Relaxed structures: Pm-3m LaB6(111) on Pm-3m YB6(111)

1 cell of LaB6(111) on 1 of YB6(111), with [01-1] along [10-1]; the film is strained by −1.5% and −1.5% in the plane and +0.9% along its normal. The learned potential PET-MAD placed the film on the substrate, for up to three pairs of terminations. DFT then relaxed up to 6 Å on each side of the interface, with the rest of the substrate held and the rest of the film rigid, and the same atoms of each slab alone.

The interface (60 B, 5 La and 5 Y atoms), relaxed in r2SCAN+rVV10:
70
Lattice="5.7783 0 0 -2.8891 5.0042 0 0 0 35.84" pbc="T T F"
B 0.805 0.461 6.889
B 4.979 0.457 6.895
B 2.894 4.079 6.892
Y -0.009 3.337 7.477
B 2.036 1.175 7.618
B 3.747 1.173 7.62
B 2.892 2.652 7.617
B 2.888 0.673 9.075
B 2.029 2.165 9.072
B 3.75 2.163 9.075
Y 0.002 0.001 9.571
B -0.88 2.828 10.012
B 0.878 2.829 10.011
B -0.002 4.349 10.012
B 0.001 2.334 11.421
B -0.866 3.837 11.421
B 0.868 3.836 11.421
Y 2.889 1.668 11.876
B 0.005 1.003 12.358
B -2.018 4.501 12.359
B 2.022 4.498 12.357
B 0.873 0.5 13.778
B 4.917 0.496 13.779
B 2.892 3.997 13.778
Y 0.02 3.325 14.201
B 2.028 1.161 14.707
B 3.763 1.163 14.707
B 2.897 2.666 14.707
B 2.898 0.655 16.126
B 2.03 2.163 16.128
B 3.769 2.166 16.126
Y -2.882 5.001 16.712
B -0.859 2.826 17.071
B 0.88 2.826 17.073
B 0.012 4.334 17.071
B 0.01 2.318 18.5
B -0.862 3.833 18.499
B 0.885 3.833 18.501
La 2.901 1.659 19.006
B 0.012 1 19.475
B -2.006 4.494 19.475
B 2.029 4.49 19.476
B 0.886 0.497 20.91
B 4.918 0.493 20.909
B 2.905 3.986 20.911
La 0.015 3.326 21.414
B 2.029 1.156 21.894
B 3.774 1.152 21.895
B 2.909 2.667 21.895
B 2.898 0.646 23.33
B 2.036 2.168 23.328
B 3.785 2.155 23.33
La -2.872 4.993 23.829
B -0.834 2.809 24.309
B 0.888 2.846 24.306
B -0.001 4.318 24.308
B 0.02 2.319 25.761
B -0.856 3.823 25.76
B 0.885 3.83 25.762
La 2.911 1.657 26.218
B 0.02 0.983 26.752
B -2.011 4.493 26.75
B 2.042 4.497 26.753
B 0.873 0.481 28.231
B 4.947 0.481 28.236
B 2.907 4.008 28.232
La 0.017 3.318 28.58
B 2.108 1.192 28.998
B 3.711 1.197 29.002
B 2.909 2.584 29.005

The slab of Pm-3m YB6(111) alone (30 B and 5 Y atoms), relaxed in r2SCAN+rVV10:
35
Lattice="5.7783 0 0 -2.8891 5.0042 0 0 0 23.04" pbc="T T F"
B 0.805 0.461 6.531
B 4.979 0.457 6.537
B 2.894 4.079 6.534
Y -0.009 3.337 7.119
B 2.036 1.175 7.26
B 3.747 1.173 7.262
B 2.892 2.652 7.26
B 2.888 0.673 8.717
B 2.029 2.165 8.714
B 3.75 2.163 8.717
Y 0.002 0.001 9.213
B -0.88 2.828 9.654
B 0.878 2.829 9.653
B -0.002 4.349 9.654
B 0.001 2.334 11.063
B -0.866 3.837 11.063
B 0.868 3.836 11.063
Y 2.889 1.668 11.518
B 0.004 1.003 12.001
B -2.018 4.501 12
B 2.022 4.498 12
B 0.881 0.503 13.418
B 4.91 0.499 13.421
B 2.894 3.987 13.418
Y 0.019 3.334 13.838
B 2.028 1.16 14.378
B 3.767 1.16 14.38
B 2.898 2.665 14.378
B 2.898 0.664 15.825
B 2.038 2.159 15.827
B 3.761 2.16 15.825
Y 0.004 0.003 16.007
B -0.793 2.864 16.603
B 0.814 2.866 16.602
B 0.009 4.256 16.603

The strained slab of Pm-3m LaB6(111) alone (30 B and 5 La atoms), relaxed in r2SCAN+rVV10:
35
Lattice="5.7783 0 0 -2.8891 5.0042 0 0 0 24" pbc="T T F"
B -0.006 2.41 6.777
B -0.809 3.804 6.778
B 0.799 3.802 6.777
La 2.886 1.669 7.242
B -0.007 1.001 7.593
B -2.029 4.508 7.595
B 2.019 4.507 7.594
B 0.866 0.508 9.056
B 4.9 0.503 9.057
B 2.887 3.999 9.057
La -0.004 3.338 9.61
B 2.007 1.168 10.064
B 3.758 1.161 10.064
B 2.889 2.681 10.064
B 2.879 0.659 11.504
B 2.018 2.18 11.504
B 3.765 2.166 11.504
La 5.777 0.001 12.014
B -0.853 2.821 12.494
B 0.87 2.858 12.491
B -0.019 4.33 12.493
B 0.002 2.331 13.946
B -0.874 3.834 13.945
B 0.866 3.841 13.947
La 2.893 1.669 14.404
B 0.002 0.995 14.937
B -2.03 4.504 14.936
B 2.024 4.509 14.939
B 0.854 0.492 16.416
B 4.929 0.492 16.422
B 2.888 4.02 16.418
La -0.001 3.33 16.766
B 2.09 1.203 17.184
B 3.693 1.208 17.187
B 2.89 2.595 17.19
